Relaxed structures from a DFT study of these cases:
- Ge on In's site with added H near the interface of amorphous HfO2 on amorphous In3GaZn2O8
- Ge on In's site near the interface of amorphous HfO2 on amorphous In3GaZn2O8

They can include metastable forms and reference structures, such as a clean host or a free molecule. Learned potentials proposed many of the starting structures, and made any amorphous part.

A periodic cell (Ga10GeHHf40In29O160Zn20, charge +1, net moment 1 μB), relaxed in HSE06:
261
Lattice="11 0 0 0 11 0 0 0 26.6804" pbc="T T T"
O 4.325 5.778 0.324
In 1.702 9.228 0.258
O 5.027 0.014 0.538
Ga 0.815 4.058 0.746
O 3.457 8.277 0.73
In 9.631 1.807 0.946
O 10.496 5.381 0.926
Zn 5.015 1.87 1.082
O 0.397 7.769 1.122
O 7.009 5.311 1.417
Zn 6.894 7.398 1.411
O 7.419 9.638 1.462
O 8.85 7.341 1.598
In 9.593 9.386 1.792
In 1.87 0.921 1.919
O 0.569 2.577 1.914
O 0.675 10.194 1.905
O 1.918 5.037 1.978
In 4.825 9.501 1.954
In 3.637 6.513 2.099
Zn 7.181 0.419 2.189
In 8.867 5.25 2.334
O 3.521 2.133 2.412
Zn 5.885 4.106 2.354
Ga 0.706 6.434 2.394
O 9.202 0.4 2.488
O 6.387 2.259 2.519
O 9.123 3.191 2.778
O 5.362 7.611 2.762
O 3.083 10.391 2.945
Zn 2.988 3.797 3.248
O 2.092 7.324 3.277
O 4.581 5.003 3.417
O 5.758 10.692 3.531
O 10.481 5.92 3.665
In 1.507 9.22 3.693
Zn 4.212 0.849 3.799
O 10.243 9.087 3.907
Zn 7.707 2.384 3.963
In 10.947 3.368 3.977
O 7.875 5.611 4.233
O 0.605 1.294 4.304
In 9.906 0.116 4.511
In 5.769 6.527 4.612
In 9.216 7.363 4.656
O 1.826 3.881 4.774
O 7.258 8.061 4.905
O 7.979 0.645 4.987
In 6.605 9.912 5.287
O 3.444 1.32 5.462
O 9.743 3.648 5.641
O 7.018 3.05 5.692
O 3.826 6.811 5.655
Ga 8.044 4.62 5.829
O 1.816 9.141 5.768
In 1.493 1.238 6.211
In 2.591 5.177 6.184
O 6.272 5.455 6.322
O 4.695 9.665 6.305
Ga 3.364 8.381 6.44
O 10.646 0.039 6.532
O 9.86 7.907 6.556
Ga 4.198 0.374 6.843
Zn 5.45 3.561 6.844
Zn 0.253 9.183 6.929
In 7.554 1.396 6.976
O 7.307 10.336 7.225
O 0.916 5.456 7.334
O 5.488 1.523 7.427
O 8.748 5.319 7.443
O 3.78 4.186 7.511
In 10.473 3.934 7.649
O 2.66 0.256 7.825
O 0.81 2.261 7.93
Ga 9.104 7.044 7.938
O 9.011 2.291 8.089
Zn 6.437 5.995 8.128
O 2.949 7.942 8.267
In 10.294 0.603 8.55
O 6.319 4.074 8.814
Zn 1.237 6.568 8.83
O 7.506 7.539 8.759
O 0.43 9.693 8.868
In 6.94 9.63 9.091
O 10.403 7.079 9.323
Zn 5.339 1.218 9.42
Zn 2.052 2.01 9.415
In 2.535 9.904 9.447
In 4.335 4.368 9.563
O 5.176 6.418 9.689
O 8.953 10.109 9.661
O 4.786 10.306 9.707
O 7.202 1.246 9.75
In 7.987 3.356 9.78
O 9.97 4.279 9.777
O 3.947 2.392 9.904
O 2.659 5.693 10.007
Ge 3.552 7.301 9.973
Ga 10.263 8.867 10.187
O 10.402 1.219 10.507
O 1.913 8.069 10.609
O 2.28 0.46 10.762
Ga 9.694 5.92 10.81
O 1.647 3.064 11.124
In 6.844 7.081 11.09
O 6.604 9.131 11.127
In 8.48 0.629 11.249
O 7.91 5.306 11.169
O 9.06 7.7 11.286
In 10.629 3.062 11.638
Ga 5.156 10.162 11.658
Zn 0.705 0.347 11.826
O 8.524 2.743 11.775
O 10.925 9.532 11.88
In 3.566 1.961 11.959
O 4.066 4.163 11.982
In 2.068 4.894 12.028
O 10.895 5.298 12.097
O 5.432 0.915 12.245
O 3.565 9.247 12.261
H 3.992 8.39 12.45
O 5.344 6.878 12.593
In 1.467 8.314 12.756
Zn 8.061 4.263 12.942
O 8.201 10.694 13.021
O 10.859 1.488 13.133
In 9.19 8.785 13.093
Ga 4.97 5.192 13.215
O 2.283 6.474 13.399
O 2.676 1.026 13.572
O 6.363 4.133 13.734
O 10.754 7.562 13.826
O 5.431 9.885 13.776
O 1.234 3.905 13.855
O 7.803 7.667 14.046
Zn 5.96 8.024 14.098
Hf 6.445 0.483 14.274
Zn 3.457 10.335 14.312
O 9.308 4.626 14.364
Hf 0.111 5.644 14.357
Zn 9.844 0.734 14.719
Hf 1.24 2.045 14.677
O 2.252 8.751 14.729
O 4.333 5.326 14.967
O 5.224 1.957 15.083
O 8.143 0.43 15.405
Hf 3.13 6.984 15.415
O 0.545 10.963 15.367
O 10.487 2.451 15.648
Zn 8.359 6.743 15.584
Hf 5.845 3.93 15.733
O 4.894 8.003 15.711
O 1.537 5.837 15.925
O 2.486 2.422 16.224
O 10.071 5.982 16.221
O 5.93 10.848 16.24
O 7.529 2.821 16.31
O 3.173 10.746 16.268
Hf 9.302 3.896 16.393
O 6.979 5.478 16.351
Hf 1.423 9.755 16.657
Hf 4.37 1.261 16.85
O 7.655 7.975 17.045
Hf 5.822 8.977 17.226
Hf 7.798 0.942 17.327
O 4.726 3.419 17.321
O 2.511 7.83 17.313
O 10.82 8.316 17.378
O 0.128 4.123 17.61
Hf 0.653 6.444 17.686
O 9.482 10.709 17.668
Hf 2.002 3.341 17.912
O 8.645 4.677 18.178
O 5.964 1.31 18.345
O 9.248 2.097 18.25
Hf 7.095 6.042 18.33
Hf 9.058 8.834 18.336
O 5.332 7.425 18.443
O 4.502 9.925 18.544
O 7.237 10.048 18.544
O 1.318 10.699 18.46
O 3.379 1.936 18.677
O 2.186 5.183 18.744
O 0.906 2.15 19.128
Hf 10.501 0.582 19.226
O 5.995 4.842 19.327
Hf 5.253 3.032 19.445
Hf 10.037 3.692 19.43
Hf 3.627 8.162 19.398
O 10.686 5.889 19.514
O 8.362 7.206 19.483
O 1.5 7.726 19.758
O 10.03 9.509 19.994
Hf 5.908 10.726 20.049
Hf 2.512 0.693 20.074
O 6.819 2.463 20.532
O 4.514 1.05 20.733
O 9.836 1.951 20.701
O 8.698 4.519 20.719
Hf 1.528 5.789 20.652
O 3.628 6.588 20.675
O 2.721 9.722 20.741
O 5.084 9.054 20.921
O 0.654 0.201 20.995
O 0.474 4.005 21.04
Hf 9.298 6.354 21.132
O 4.302 3.706 21.154
Hf 0.713 9.089 21.191
O 7.327 10.667 21.409
O 2.307 1.938 21.714
O 0.102 6.986 21.892
Hf 7.489 3.504 22.011
Hf 0.326 2.156 22.067
O 8.04 7.613 22.099
Hf 4.389 5.497 22.233
O 6.405 5.218 22.396
O 2.257 5.637 22.545
Hf 3.902 9.146 22.593
Hf 4.152 2.155 22.651
Hf 8.21 9.526 22.665
O 1.961 8.565 22.823
O 10.223 9.412 22.797
O 4.202 0.039 23.127
O 8.847 5.354 23.08
O 6.194 2.367 23.276
O 8.889 2.613 23.287
O 4.794 7.381 23.285
O 4.034 4.049 23.64
O 0.598 0.675 23.722
O 0.423 3.247 23.817
Hf 7.26 6.587 23.797
Hf 1.341 6.871 23.819
O 7.283 8.643 24.267
O 8.611 10.905 24.269
Hf 9.715 4.205 24.546
O 3.208 1.828 24.571
Hf 7.531 1.699 24.675
Hf 10.514 10.249 24.685
O 10.926 5.91 24.91
O 3.731 9.203 24.855
O 6.131 0.192 24.954
O 5.75 5.806 25
O 2.799 6.305 25.049
O 0.581 8.502 25.242
Hf 4.12 0.114 25.261
Hf 1.166 1.902 25.252
O 8.04 3.495 25.497
O 8.405 6.248 25.492
Hf 3.835 4.342 25.603
Hf 4.48 7.392 25.579
Hf 7.296 9.876 26.061
O 10.842 0.572 26.196
O 10.587 3.118 26.206
O 9.3 9.14 26.224
O 2.155 3.507 26.285
Zn 6.768 4.7 26.284
O 5.257 3.216 26.439
Hf 10.023 7.105 26.358
O 2.367 0.281 26.51
O 6.029 8.304 26.552
O 7.93 0.954 26.657

A periodic cell (Ga10GeHHf40In29O160Zn20), relaxed in HSE06:
261
Lattice="11 0 0 0 11 0 0 0 26.6804" pbc="T T T"
O 4.327 5.772 0.317
In 1.703 9.233 0.255
O 5.031 0.009 0.528
Ga 0.818 4.059 0.743
O 3.457 8.275 0.718
In 9.63 1.806 0.944
O 10.497 5.381 0.916
Zn 5.028 1.866 1.087
O 0.391 7.774 1.116
O 7.015 5.297 1.415
Zn 6.89 7.387 1.409
O 7.419 9.642 1.459
O 8.845 7.337 1.582
In 9.595 9.382 1.784
In 1.877 0.93 1.929
O 0.574 2.578 1.906
O 0.679 10.201 1.896
O 1.922 5.04 1.97
In 4.829 9.499 1.952
In 3.642 6.509 2.093
Zn 7.187 0.401 2.239
In 8.875 5.248 2.335
O 3.534 2.138 2.422
Zn 5.903 4.104 2.383
Ga 0.711 6.438 2.388
O 9.209 0.398 2.476
O 6.408 2.257 2.509
O 9.141 3.19 2.786
O 5.362 7.607 2.753
O 3.09 10.393 2.927
Zn 2.998 3.802 3.269
O 2.098 7.334 3.257
O 4.589 5.007 3.416
O 5.757 10.682 3.539
O 10.483 5.931 3.653
In 1.508 9.226 3.681
Zn 4.207 0.835 3.818
O 10.237 9.085 3.884
Zn 7.723 2.387 3.963
In 10.966 3.369 3.996
O 7.88 5.606 4.227
O 0.628 1.295 4.294
In 9.918 0.116 4.501
In 5.751 6.532 4.632
In 9.207 7.364 4.648
O 1.831 3.934 4.777
O 7.246 8.059 4.885
O 7.981 0.634 4.963
In 6.604 9.905 5.315
O 3.449 1.315 5.476
O 7.051 3.039 5.688
O 9.777 3.679 5.66
O 3.815 6.832 5.657
O 1.817 9.193 5.739
Ga 8.06 4.619 5.831
In 1.498 1.19 6.227
In 2.587 5.199 6.235
O 6.275 5.434 6.313
O 4.694 9.672 6.3
O 10.63 0.046 6.506
O 9.861 7.908 6.53
Ga 3.341 8.402 6.461
Ga 4.206 0.374 6.87
Zn 5.472 3.533 6.852
Zn 0.254 9.181 6.913
In 7.589 1.38 6.968
O 7.365 10.32 7.227
O 5.524 1.504 7.419
O 8.732 5.332 7.447
O 0.967 5.487 7.443
O 3.799 4.168 7.506
In 10.514 3.963 7.674
O 2.68 0.26 7.86
O 0.824 2.26 7.917
Ga 9.111 7.071 7.938
O 9.033 2.274 8.094
Zn 6.529 5.94 8.124
O 2.912 7.98 8.257
In 10.321 0.575 8.564
O 6.349 3.983 8.794
O 7.517 7.564 8.763
O 0.471 9.74 8.793
Zn 1.315 6.684 8.94
In 7.051 9.698 9.147
O 10.372 7.023 9.285
Zn 5.375 1.219 9.432
Zn 2.085 1.956 9.386
In 4.343 4.364 9.55
In 2.544 9.822 9.488
O 7.247 1.084 9.74
O 5.289 6.319 9.652
O 9.082 10.049 9.737
O 4.79 10.329 9.718
In 8.019 3.314 9.767
O 9.996 4.252 9.776
O 3.973 2.388 9.892
O 2.759 5.792 10.084
Ge 3.823 7.343 10.05
Ga 10.496 8.816 10.276
O 10.459 1.243 10.504
O 2.28 0.444 10.749
O 1.306 8.137 10.668
Ga 9.737 5.925 10.788
O 1.688 3.086 11.114
In 6.931 7.084 11.053
O 6.594 9.118 11.142
O 7.957 5.291 11.153
In 8.585 0.589 11.267
O 9.129 7.688 11.326
In 10.656 3.082 11.598
Ga 5.124 10.159 11.636
O 8.527 2.717 11.744
Zn 0.754 0.391 11.888
In 3.55 1.972 11.944
O 4.078 4.146 11.999
In 2.096 4.936 12.017
O 10.91 5.278 12.101
O 10.795 9.709 12.101
O 3.433 9.324 12.249
O 5.393 0.915 12.256
H 3.823 8.444 12.388
O 5.403 6.837 12.548
In 1.341 8.338 12.786
Zn 8.084 4.242 12.913
O 8.097 10.724 13.026
O 10.832 1.561 13.145
In 9.137 8.812 13.11
Ga 5.011 5.173 13.197
O 2.273 6.514 13.411
O 2.623 1.034 13.552
O 6.395 4.112 13.738
O 5.368 9.871 13.745
O 1.271 3.929 13.867
O 10.691 7.533 13.874
Zn 5.909 8.014 14.049
O 7.766 7.726 14.099
Hf 6.418 0.462 14.235
Zn 3.403 10.333 14.275
O 9.295 4.629 14.367
Hf 0.102 5.633 14.358
Zn 9.828 0.769 14.715
Hf 1.228 2.082 14.671
O 2.199 8.753 14.761
O 4.347 5.33 14.945
O 5.218 1.959 15.081
O 8.126 0.45 15.397
Hf 3.113 6.975 15.394
O 0.519 10.985 15.379
Zn 8.362 6.744 15.574
O 10.484 2.476 15.665
Hf 5.842 3.926 15.724
O 4.874 7.998 15.694
O 1.534 5.829 15.938
O 2.484 2.428 16.225
O 10.061 5.974 16.238
O 5.915 10.832 16.223
O 7.519 2.825 16.33
O 3.157 10.753 16.251
Hf 9.284 3.907 16.4
O 6.989 5.467 16.35
Hf 1.406 9.762 16.632
Hf 4.361 1.258 16.833
O 7.642 7.961 17.055
Hf 5.811 8.967 17.203
Hf 7.787 0.939 17.314
O 4.724 3.42 17.319
O 2.51 7.821 17.331
O 10.81 8.314 17.378
O 0.118 4.123 17.625
Hf 0.647 6.446 17.689
O 9.472 10.702 17.663
Hf 1.992 3.34 17.912
O 8.633 4.67 18.196
O 5.952 1.302 18.335
O 9.241 2.087 18.255
Hf 7.086 6.04 18.325
Hf 9.046 8.829 18.331
O 5.318 7.416 18.429
O 4.491 9.912 18.532
O 7.226 10.041 18.534
O 1.31 10.695 18.459
O 3.371 1.935 18.672
O 2.182 5.177 18.753
O 0.9 2.143 19.129
Hf 10.494 0.574 19.219
O 5.985 4.843 19.328
Hf 5.246 3.028 19.432
Hf 10.03 3.682 19.431
Hf 3.604 8.151 19.363
O 10.677 5.884 19.521
O 8.353 7.201 19.485
O 1.479 7.718 19.755
O 10.019 9.504 19.993
Hf 5.901 10.715 20.034
Hf 2.505 0.684 20.06
O 6.814 2.463 20.523
O 4.509 1.044 20.723
O 9.832 1.94 20.704
O 8.7 4.511 20.73
Hf 1.518 5.783 20.652
O 3.615 6.593 20.67
O 2.716 9.711 20.728
O 5.085 9.053 20.916
O 0.65 0.193 20.992
O 0.471 3.997 21.041
O 4.295 3.702 21.146
Hf 9.292 6.351 21.13
Hf 0.706 9.085 21.184
O 7.324 10.665 21.396
O 2.303 1.93 21.705
O 0.094 6.982 21.897
Hf 7.477 3.501 22.005
Hf 0.325 2.148 22.061
O 8.034 7.613 22.097
Hf 4.384 5.495 22.219
O 6.399 5.219 22.39
O 2.253 5.635 22.544
Hf 4.147 2.15 22.639
Hf 3.901 9.14 22.576
Hf 8.204 9.528 22.657
O 1.957 8.563 22.816
O 10.217 9.409 22.792
O 4.198 0.034 23.118
O 8.84 5.357 23.082
O 6.186 2.364 23.269
O 8.881 2.614 23.282
O 4.791 7.377 23.278
O 4.03 4.048 23.631
O 0.596 0.671 23.718
O 0.416 3.241 23.812
Hf 7.253 6.589 23.794
Hf 1.337 6.872 23.816
O 7.276 8.648 24.261
O 8.608 10.907 24.256
Hf 9.712 4.202 24.54
O 3.202 1.825 24.558
Hf 7.527 1.699 24.671
Hf 10.508 10.247 24.68
O 3.731 9.202 24.848
O 6.128 0.191 24.944
O 10.921 5.909 24.904
O 5.747 5.802 24.995
O 2.796 6.306 25.046
Hf 1.164 1.898 25.25
O 0.58 8.504 25.237
Hf 4.118 0.114 25.253
O 8.036 3.498 25.491
O 8.399 6.255 25.488
Hf 3.838 4.338 25.594
Hf 4.477 7.392 25.575
Hf 7.29 9.881 26.062
O 10.841 0.568 26.189
O 10.585 3.116 26.202
O 9.294 9.141 26.216
O 2.153 3.509 26.273
Zn 6.757 4.692 26.285
O 5.254 3.198 26.419
Hf 10.017 7.103 26.354
O 2.369 0.288 26.505
O 6.03 8.3 26.548
O 7.936 0.954 26.639
